Relaxed structures from a DFT study of interstitial W in Si (Fd-3m)

They can include metastable forms and reference structures, such as a clean host or a free molecule. Learned potentials proposed many of the starting structures, and made any amorphous part.

A periodic cell (Si216W), relaxed in HSE06:
217
Lattice="16.3327 0 0 0 0 16.3327 0 -16.3327 0" pbc="T T T"
Si 6.127 -15.654 0.679
Si 0.672 -15.644 0.688
Si 11.522 -15.605 0.728
Si 3.404 -12.93 0.681
Si 8.838 -12.921 0.668
Si 14.299 -12.938 0.688
Si 0.681 -10.206 0.681
Si 6.123 -10.206 0.68
Si 11.57 -10.211 0.679
Si 3.404 -7.487 0.68
Si 8.847 -7.488 0.681
Si 14.29 -7.483 0.679
Si 0.689 -4.773 0.668
Si 6.123 -4.764 0.681
Si 11.561 -4.756 0.689
Si 14.338 -2.089 0.728
Si 3.4 -2.04 0.679
Si 8.855 -2.05 0.689
Si 4.766 -14.292 2.041
Si 15.659 -14.284 2.049
Si 2.043 -11.568 2.042
Si 7.483 -11.566 2.042
Si 12.936 -11.569 2.039
Si 4.764 -8.847 2.042
Si 10.209 -8.85 2.041
Si 15.651 -8.844 2.041
Si 2.045 -6.128 2.042
Si 7.484 -6.126 2.042
Si 12.924 -6.125 2.039
Si 4.761 -3.402 2.041
Si 10.201 -3.41 2.049
Si 2.042 -0.674 2.039
Si 7.485 -0.687 2.039
Si 10.177 -14.26 2.073
Si 15.683 -3.434 2.072
Si 12.93 -0.68 2.069
Si 3.404 -15.651 3.403
Si 8.838 -15.664 3.412
Si 14.299 -15.644 3.395
Si 0.685 -12.926 3.407
Si 6.125 -12.931 3.402
Si 11.581 -12.921 3.412
Si 3.403 -10.207 3.403
Si 8.847 -10.208 3.402
Si 14.292 -10.206 3.403
Si 0.68 -7.486 3.402
Si 6.124 -7.486 3.403
Si 11.568 -7.488 3.403
Si 3.402 -4.763 3.402
Si 8.843 -4.768 3.407
Si 14.279 -4.773 3.412
Si 0.689 -2.029 3.412
Si 6.123 -2.042 3.403
Si 11.561 -2.05 3.395
Si 2.043 -14.291 4.765
Si 7.483 -14.291 4.767
Si 12.936 -14.294 4.764
Si 4.764 -11.569 4.764
Si 10.208 -11.566 4.767
Si 15.652 -11.568 4.765
Si 2.042 -8.847 4.764
Si 7.486 -8.847 4.764
Si 12.93 -8.847 4.764
Si 4.764 -6.125 4.764
Si 10.208 -6.126 4.765
Si 15.652 -6.128 4.767
Si 2.045 -3.403 4.767
Si 7.484 -3.403 4.765
Si 12.924 -3.4 4.764
Si 4.764 -0.681 4.764
Si 10.211 -0.687 4.764
Si 15.649 -0.674 4.764
Si 0.681 -15.651 6.127
Si 6.123 -15.653 6.126
Si 11.57 -15.654 6.122
Si 3.403 -12.93 6.125
Si 8.847 -12.931 6.125
Si 14.292 -12.93 6.127
Si 0.681 -10.207 6.125
Si 6.125 -10.208 6.125
Si 11.57 -10.206 6.126
Si 3.402 -7.486 6.125
Si 8.847 -7.486 6.125
Si 14.29 -7.488 6.126
Si 0.68 -4.763 6.125
Si 6.124 -4.764 6.125
Si 11.568 -4.764 6.127
Si 3.404 -2.041 6.126
Si 8.847 -2.042 6.127
Si 14.29 -2.04 6.122
Si 4.764 -14.291 7.486
Si 10.209 -14.292 7.483
Si 15.651 -14.292 7.488
Si 2.042 -11.569 7.486
Si 7.486 -11.569 7.486
Si 12.93 -11.569 7.486
Si 4.764 -8.847 7.486
Si 10.207 -8.847 7.486
Si 15.653 -8.847 7.486
Si 2.042 -6.125 7.486
Si 7.486 -6.125 7.486
Si 12.93 -6.125 7.486
Si 4.764 -3.403 7.486
Si 10.209 -3.402 7.488
Si 15.651 -3.402 7.483
Si 2.042 -0.681 7.486
Si 7.486 -0.681 7.486
Si 12.93 -0.681 7.486
Si 3.404 -15.653 8.845
Si 8.847 -15.651 8.845
Si 14.29 -15.654 8.85
Si 0.68 -12.931 8.847
Si 6.124 -12.93 8.846
Si 11.568 -12.93 8.845
Si 3.402 -10.208 8.847
Si 8.847 -10.207 8.846
Si 14.29 -10.206 8.845
Si 0.681 -7.486 8.846
Si 6.125 -7.486 8.847
Si 11.57 -7.487 8.845
Si 3.403 -4.764 8.846
Si 8.847 -4.763 8.847
Si 14.292 -4.764 8.845
Si 0.681 -2.042 8.845
Si 6.123 -2.041 8.845
Si 11.57 -2.04 8.85
Si 2.044 -14.291 10.205
Si 7.484 -14.291 10.207
Si 12.924 -14.294 10.208
Si 4.763 -11.569 10.208
Si 10.208 -11.568 10.207
Si 15.652 -11.566 10.205
Si 2.042 -8.847 10.208
Si 7.486 -8.847 10.208
Si 12.93 -8.847 10.208
Si 4.764 -6.125 10.208
Si 10.208 -6.128 10.205
Si 15.652 -6.126 10.207
Si 2.043 -3.403 10.207
Si 7.483 -3.403 10.205
Si 12.936 -3.4 10.208
Si 4.764 -0.681 10.208
Si 10.211 -0.674 10.208
Si 15.649 -0.687 10.208
Si 0.689 -15.664 11.56
Si 6.123 -15.651 11.569
Si 11.561 -15.644 11.577
Si 3.402 -12.931 11.57
Si 8.843 -12.926 11.565
Si 14.279 -12.921 11.56
Si 0.68 -10.208 11.57
Si 6.124 -10.207 11.569
Si 11.568 -10.206 11.569
Si 3.403 -7.486 11.569
Si 8.847 -7.486 11.569
Si 14.292 -7.488 11.569
Si 0.685 -4.768 11.565
Si 6.125 -4.763 11.569
Si 11.581 -4.773 11.56
Si 3.404 -2.042 11.569
Si 8.838 -2.029 11.56
Si 14.299 -2.05 11.577
Si 4.761 -14.292 12.931
Si 10.201 -14.284 12.923
Si 15.683 -14.26 12.9
Si 2.045 -11.566 12.93
Si 7.484 -11.568 12.93
Si 12.924 -11.569 12.933
Si 4.764 -8.847 12.93
Si 10.209 -8.844 12.931
Si 15.651 -8.849 12.931
Si 2.043 -6.126 12.93
Si 7.483 -6.128 12.93
Si 12.936 -6.125 12.933
Si 4.766 -3.402 12.931
Si 10.177 -3.433 12.899
Si 15.659 -3.41 12.923
Si 2.042 -0.687 12.933
Si 7.485 -0.674 12.933
Si 12.93 -0.681 12.903
Si 14.338 -15.605 14.244
Si 11.522 -2.089 14.244
Si 3.4 -15.654 14.293
Si 8.855 -15.644 14.283
Si 0.69 -12.921 14.303
Si 6.123 -12.93 14.29
Si 11.561 -12.938 14.283
Si 3.404 -10.206 14.292
Si 8.847 -10.206 14.29
Si 14.29 -10.211 14.293
Si 0.681 -7.488 14.29
Si 6.123 -7.487 14.292
Si 11.57 -7.483 14.293
Si 3.404 -4.764 14.29
Si 8.838 -4.773 14.303
Si 14.299 -4.756 14.283
Si 0.672 -2.05 14.283
Si 6.127 -2.04 14.293
Si 7.485 -14.294 15.646
Si 10.211 -11.569 15.646
Si 15.649 -6.125 15.646
Si 2.042 -3.4 15.646
Si 2.042 -14.294 15.659
Si 12.93 -14.264 15.652
Si 4.764 -11.569 15.652
Si 15.649 -11.569 15.658
Si 2.042 -8.847 15.652
Si 7.486 -8.847 15.652
Si 12.93 -8.847 15.652
Si 4.764 -6.125 15.652
Si 10.211 -6.125 15.658
Si 7.486 -3.4 15.658
Si 12.93 -3.43 15.652
Si 4.764 -0.681 15.652
Si 10.18 -0.68 15.652
W 12.93 -0.681 15.652
Si 15.679 -0.681 15.652

A periodic cell (Si216W, charge +1, net moment 1 μB), relaxed in HSE06:
217
Lattice="16.3327 0 0 0 0 16.3327 0 -16.3327 0" pbc="T T T"
Si 6.126 -15.653 0.68
Si 0.69 -15.637 0.696
Si 3.408 -12.928 0.682
Si 8.825 -12.908 0.666
Si 14.299 -12.944 0.686
Si 0.68 -10.208 0.684
Si 6.117 -10.2 0.68
Si 11.57 -10.209 0.68
Si 3.399 -7.482 0.68
Si 8.844 -7.491 0.682
Si 14.291 -7.487 0.679
Si 0.681 -4.765 0.671
Si 6.125 -4.763 0.684
Si 11.554 -4.773 0.696
Si 14.359 -2.109 0.68
Si 3.404 -2.042 0.679
Si 8.861 -2.049 0.686
Si 11.481 -15.564 0.769
Si 4.767 -14.291 2.042
Si 15.663 -14.284 2.048
Si 2.044 -11.567 2.042
Si 7.473 -11.557 2.046
Si 12.934 -11.569 2.036
Si 4.758 -8.842 2.044
Si 10.208 -8.85 2.042
Si 15.652 -8.845 2.043
Si 2.039 -6.122 2.045
Si 7.484 -6.128 2.042
Si 12.927 -6.133 2.042
Si 4.762 -3.403 2.043
Si 10.201 -3.413 2.048
Si 2.049 -0.678 2.042
Si 7.486 -0.684 2.036
Si 12.901 -0.652 2.042
Si 10.135 -14.218 2.114
Si 15.678 -3.428 2.092
Si 3.408 -15.65 3.405
Si 8.825 -15.667 3.425
Si 14.299 -15.647 3.388
Si 0.688 -12.925 3.408
Si 6.122 -12.929 3.404
Si 11.583 -12.908 3.425
Si 3.402 -10.206 3.404
Si 8.846 -10.205 3.404
Si 14.293 -10.21 3.402
Si 0.68 -7.486 3.404
Si 6.123 -7.485 3.404
Si 11.567 -7.491 3.405
Si 3.403 -4.763 3.404
Si 8.842 -4.771 3.408
Si 14.275 -4.778 3.418
Si 0.694 -2.025 3.418
Si 6.127 -2.044 3.402
Si 11.564 -2.049 3.388
Si 2.044 -14.291 4.765
Si 7.473 -14.287 4.776
Si 12.934 -14.297 4.763
Si 4.762 -11.567 4.765
Si 10.204 -11.557 4.776
Si 15.653 -11.568 4.764
Si 12.93 -8.85 4.763
Si 2.042 -8.846 4.765
Si 7.484 -8.845 4.765
Si 4.763 -6.125 4.765
Si 10.208 -6.128 4.765
Si 15.654 -6.13 4.77
Si 2.046 -3.405 4.77
Si 7.485 -3.404 4.764
Si 12.926 -3.398 4.765
Si 4.767 -0.681 4.763
Si 10.214 -0.684 4.763
Si 15.648 -0.676 4.765
Si 6.117 -15.653 6.132
Si 11.57 -15.653 6.124
Si 0.68 -15.649 6.125
Si 3.402 -12.929 6.126
Si 8.846 -12.929 6.127
Si 14.293 -12.931 6.123
Si 0.681 -10.208 6.125
Si 6.124 -10.207 6.125
Si 11.57 -10.2 6.132
Si 3.403 -7.486 6.125
Si 8.846 -7.485 6.126
Si 14.29 -7.49 6.125
Si 0.68 -4.764 6.127
Si 6.124 -4.764 6.125
Si 11.565 -4.763 6.125
Si 3.407 -2.04 6.125
Si 8.848 -2.044 6.123
Si 14.29 -2.041 6.124
Si 4.758 -14.289 7.491
Si 10.208 -14.291 7.483
Si 15.652 -14.29 7.487
Si 2.042 -11.568 7.486
Si 7.484 -11.567 7.487
Si 12.93 -11.57 7.483
Si 4.763 -8.846 7.486
Si 10.206 -8.842 7.491
Si 15.653 -8.848 7.485
Si 2.042 -6.126 7.485
Si 7.485 -6.125 7.486
Si 12.929 -6.126 7.483
Si 4.765 -3.403 7.485
Si 10.207 -3.403 7.487
Si 15.652 -3.402 7.485
Si 2.043 -0.68 7.483
Si 7.486 -0.681 7.483
Si 12.93 -0.68 7.485
Si 8.844 -15.65 8.842
Si 14.291 -15.654 8.845
Si 0.68 -12.929 8.847
Si 6.123 -12.929 8.847
Si 11.567 -12.928 8.842
Si 3.403 -10.208 8.847
Si 8.846 -10.206 8.847
Si 14.29 -10.207 8.843
Si 0.682 -7.488 8.844
Si 6.125 -7.486 8.847
Si 3.405 -4.765 8.844
Si 8.846 -4.763 8.847
Si 14.292 -4.768 8.842
Si 0.685 -2.043 8.842
Si 6.124 -2.04 8.843
Si 11.57 -2.042 8.845
Si 3.399 -15.653 8.85
Si 11.569 -7.482 8.85
Si 2.039 -14.288 10.21
Si 7.484 -14.291 10.205
Si 12.927 -14.291 10.2
Si 4.763 -11.568 10.208
Si 10.208 -11.567 10.205
Si 15.654 -11.563 10.203
Si 2.042 -8.847 10.207
Si 7.485 -8.846 10.208
Si 12.929 -8.85 10.207
Si 4.764 -6.126 10.207
Si 10.205 -6.122 10.21
Si 15.653 -6.129 10.203
Si 2.046 -3.403 10.203
Si 7.48 -3.405 10.203
Si 12.933 -3.405 10.202
Si 4.767 -0.68 10.207
Si 10.207 -0.678 10.2
Si 15.655 -0.683 10.202
Si 0.681 -15.661 11.568
Si 6.125 -15.649 11.57
Si 11.554 -15.637 11.56
Si 3.403 -12.929 11.57
Si 8.842 -12.925 11.562
Si 14.275 -12.914 11.555
Si 0.68 -10.206 11.569
Si 6.124 -10.208 11.569
Si 11.565 -10.208 11.57
Si 3.405 -7.488 11.568
Si 8.846 -7.486 11.57
Si 14.292 -7.491 11.564
Si 0.692 -4.775 11.558
Si 6.123 -4.764 11.569
Si 11.578 -4.765 11.568
Si 14.313 -2.063 11.558
Si 3.407 -2.043 11.564
Si 8.831 -2.025 11.555
Si 4.762 -14.29 12.93
Si 10.201 -14.284 12.92
Si 15.678 -14.241 12.905
Si 2.046 -11.563 12.928
Si 7.485 -11.568 12.929
Si 12.926 -11.567 12.935
Si 4.765 -8.848 12.93
Si 10.207 -8.845 12.93
Si 15.652 -8.848 12.93
Si 2.046 -6.129 12.93
Si 7.48 -6.13 12.928
Si 12.933 -6.131 12.927
Si 4.765 -3.402 12.93
Si 10.157 -3.428 12.904
Si 15.667 -3.417 12.915
Si 2.048 -0.683 12.927
Si 7.484 -0.676 12.935
Si 12.934 -0.685 12.861
Si 14.358 -15.653 14.224
Si 11.57 -2.109 14.224
Si 3.404 -15.654 14.291
Si 8.861 -15.647 14.283
Si 0.694 -12.914 14.307
Si 6.127 -12.931 14.289
Si 11.564 -12.944 14.283
Si 3.407 -10.207 14.293
Si 8.848 -10.21 14.289
Si 14.29 -10.208 14.292
Si 0.685 -7.491 14.29
Si 6.124 -7.49 14.293
Si 11.57 -7.487 14.291
Si 3.407 -4.768 14.29
Si 8.831 -4.778 14.307
Si 14.313 -4.775 14.269
Si 0.692 -2.063 14.269
Si 6.125 -2.041 14.292
Si 7.486 -14.297 15.648
Si 10.214 -11.569 15.648
Si 15.655 -6.131 15.649
Si 12.934 -3.471 15.648
Si 2.048 -3.405 15.649
Si 15.721 -0.685 15.648
Si 2.049 -14.291 15.655
Si 12.901 -14.29 15.681
Si 4.767 -11.57 15.652
Si 15.648 -11.567 15.657
Si 7.486 -8.85 15.652
Si 2.043 -8.85 15.653
Si 12.93 -8.848 15.652
Si 4.767 -6.126 15.653
Si 10.207 -6.133 15.655
Si 7.484 -3.398 15.657
Si 4.765 -0.68 15.652
Si 10.207 -0.652 15.681
W 12.93 -0.68 15.653

A periodic cell (Si216W), relaxed in HSE06:
217
Lattice="16.3327 0 0 0 0 16.3327 0 -16.3327 0" pbc="T T T"
Si 6.128 -15.654 0.679
Si 0.673 -15.645 0.688
Si 11.522 -15.606 0.727
Si 3.405 -12.93 0.681
Si 8.838 -12.921 0.668
Si 14.299 -12.939 0.688
Si 0.681 -10.207 0.681
Si 6.123 -10.207 0.679
Si 11.571 -10.211 0.679
Si 3.404 -7.488 0.679
Si 8.847 -7.488 0.681
Si 14.29 -7.484 0.679
Si 0.69 -4.773 0.668
Si 6.123 -4.764 0.681
Si 11.561 -4.756 0.688
Si 8.855 -2.05 0.688
Si 14.339 -2.089 0.727
Si 3.4 -2.041 0.679
Si 4.767 -14.292 2.04
Si 15.659 -14.285 2.048
Si 2.043 -11.568 2.041
Si 7.483 -11.566 2.041
Si 12.937 -11.569 2.038
Si 4.764 -8.847 2.042
Si 10.209 -8.85 2.04
Si 15.652 -8.845 2.04
Si 2.045 -6.128 2.041
Si 7.485 -6.127 2.041
Si 12.924 -6.126 2.038
Si 4.761 -3.402 2.04
Si 10.201 -3.41 2.048
Si 2.042 -0.675 2.038
Si 7.486 -0.687 2.038
Si 10.177 -14.261 2.072
Si 15.683 -3.434 2.072
Si 12.931 -0.681 2.068
Si 3.405 -15.652 3.402
Si 8.838 -15.665 3.411
Si 14.299 -15.645 3.394
Si 0.685 -12.926 3.406
Si 6.125 -12.931 3.402
Si 11.581 -12.922 3.411
Si 3.403 -10.208 3.402
Si 8.848 -10.209 3.402
Si 14.292 -10.207 3.402
Si 0.68 -7.486 3.402
Si 6.125 -7.487 3.402
Si 11.568 -7.488 3.402
Si 3.403 -4.764 3.402
Si 8.843 -4.768 3.406
Si 14.279 -4.773 3.411
Si 11.561 -2.05 3.394
Si 0.69 -2.03 3.411
Si 6.123 -2.043 3.402
Si 2.043 -14.292 4.765
Si 7.483 -14.292 4.766
Si 12.937 -14.294 4.763
Si 4.764 -11.57 4.763
Si 10.208 -11.567 4.766
Si 15.652 -11.568 4.765
Si 2.042 -8.847 4.763
Si 7.486 -8.848 4.763
Si 12.93 -8.847 4.763
Si 4.764 -6.125 4.763
Si 10.208 -6.127 4.765
Si 15.653 -6.128 4.766
Si 2.045 -3.403 4.766
Si 7.485 -3.403 4.765
Si 12.924 -3.4 4.764
Si 4.764 -0.681 4.763
Si 10.211 -0.687 4.763
Si 15.65 -0.675 4.764
Si 0.681 -15.652 6.126
Si 6.123 -15.654 6.126
Si 11.571 -15.654 6.122
Si 3.403 -12.931 6.125
Si 8.848 -12.931 6.124
Si 14.292 -12.93 6.126
Si 0.681 -10.208 6.125
Si 6.125 -10.209 6.124
Si 11.57 -10.207 6.126
Si 3.403 -7.486 6.124
Si 8.847 -7.487 6.125
Si 14.29 -7.488 6.126
Si 0.68 -4.764 6.124
Si 6.125 -4.764 6.125
Si 11.568 -4.764 6.126
Si 3.405 -2.041 6.126
Si 8.847 -2.043 6.126
Si 14.29 -2.041 6.122
Si 4.764 -14.291 7.485
Si 10.209 -14.292 7.483
Si 15.652 -14.292 7.488
Si 2.042 -11.57 7.486
Si 7.486 -11.57 7.485
Si 12.93 -11.569 7.485
Si 4.764 -8.847 7.485
Si 10.208 -8.847 7.485
Si 15.653 -8.847 7.485
Si 2.042 -6.125 7.485
Si 7.486 -6.125 7.486
Si 12.93 -6.125 7.485
Si 4.764 -3.404 7.485
Si 10.209 -3.402 7.488
Si 15.652 -3.402 7.483
Si 2.042 -0.681 7.485
Si 7.486 -0.681 7.485
Si 12.93 -0.681 7.485
Si 3.405 -15.654 8.845
Si 8.847 -15.652 8.845
Si 14.29 -15.654 8.849
Si 0.68 -12.931 8.847
Si 6.125 -12.931 8.846
Si 11.568 -12.93 8.845
Si 3.403 -10.209 8.847
Si 8.847 -10.208 8.846
Si 14.29 -10.207 8.845
Si 0.681 -7.487 8.846
Si 6.125 -7.486 8.847
Si 11.57 -7.488 8.845
Si 3.403 -4.764 8.846
Si 8.848 -4.764 8.847
Si 14.292 -4.764 8.845
Si 0.681 -2.043 8.845
Si 6.123 -2.041 8.845
Si 11.571 -2.041 8.849
Si 2.045 -14.292 10.205
Si 7.485 -14.292 10.206
Si 12.924 -14.294 10.207
Si 4.764 -11.57 10.207
Si 10.208 -11.568 10.206
Si 15.652 -11.567 10.204
Si 2.042 -8.848 10.208
Si 7.486 -8.847 10.208
Si 12.93 -8.847 10.207
Si 4.764 -6.125 10.208
Si 10.208 -6.128 10.204
Si 15.652 -6.127 10.206
Si 2.043 -3.403 10.206
Si 7.483 -3.403 10.204
Si 12.937 -3.4 10.207
Si 4.764 -0.681 10.207
Si 10.211 -0.675 10.207
Si 15.65 -0.687 10.207
Si 0.69 -15.665 11.56
Si 6.123 -15.652 11.568
Si 11.561 -15.645 11.577
Si 3.403 -12.931 11.569
Si 8.843 -12.926 11.564
Si 14.279 -12.922 11.56
Si 0.68 -10.209 11.569
Si 6.124 -10.208 11.569
Si 11.568 -10.207 11.568
Si 3.403 -7.487 11.569
Si 8.848 -7.486 11.569
Si 14.292 -7.488 11.568
Si 0.685 -4.768 11.564
Si 6.125 -4.764 11.569
Si 11.581 -4.773 11.559
Si 14.299 -2.05 11.577
Si 3.405 -2.043 11.568
Si 8.838 -2.03 11.559
Si 4.761 -14.292 12.93
Si 10.201 -14.285 12.923
Si 15.683 -14.261 12.899
Si 2.045 -11.566 12.93
Si 7.485 -11.568 12.93
Si 12.924 -11.569 12.932
Si 4.764 -8.847 12.929
Si 10.209 -8.845 12.93
Si 15.652 -8.85 12.93
Si 2.043 -6.127 12.93
Si 7.483 -6.128 12.93
Si 12.937 -6.126 12.932
Si 4.767 -3.402 12.93
Si 10.177 -3.434 12.899
Si 15.659 -3.41 12.923
Si 2.042 -0.687 12.932
Si 7.486 -0.675 12.932
Si 12.93 -0.681 12.902
Si 14.338 -15.606 14.243
Si 11.522 -2.089 14.243
Si 3.4 -15.654 14.292
Si 8.855 -15.645 14.283
Si 0.69 -12.922 14.303
Si 6.123 -12.93 14.29
Si 11.561 -12.939 14.283
Si 3.405 -10.207 14.292
Si 8.847 -10.207 14.29
Si 14.29 -10.211 14.292
Si 0.681 -7.488 14.29
Si 6.123 -7.488 14.292
Si 11.571 -7.484 14.292
Si 3.405 -4.764 14.29
Si 8.838 -4.773 14.303
Si 14.299 -4.756 14.283
Si 0.673 -2.05 14.283
Si 6.128 -2.041 14.292
Si 7.486 -14.294 15.645
Si 10.211 -11.569 15.645
Si 15.65 -6.126 15.645
Si 2.042 -3.4 15.645
Si 2.042 -14.294 15.658
Si 12.93 -14.264 15.652
Si 4.764 -11.569 15.652
Si 15.65 -11.569 15.658
Si 2.042 -8.847 15.652
Si 7.486 -8.847 15.652
Si 12.93 -8.847 15.652
Si 4.764 -6.125 15.652
Si 10.211 -6.126 15.658
Si 7.486 -3.4 15.658
Si 12.93 -3.431 15.652
Si 4.764 -0.681 15.652
Si 10.181 -0.681 15.652
W 12.93 -0.681 15.652
Si 15.68 -0.681 15.652
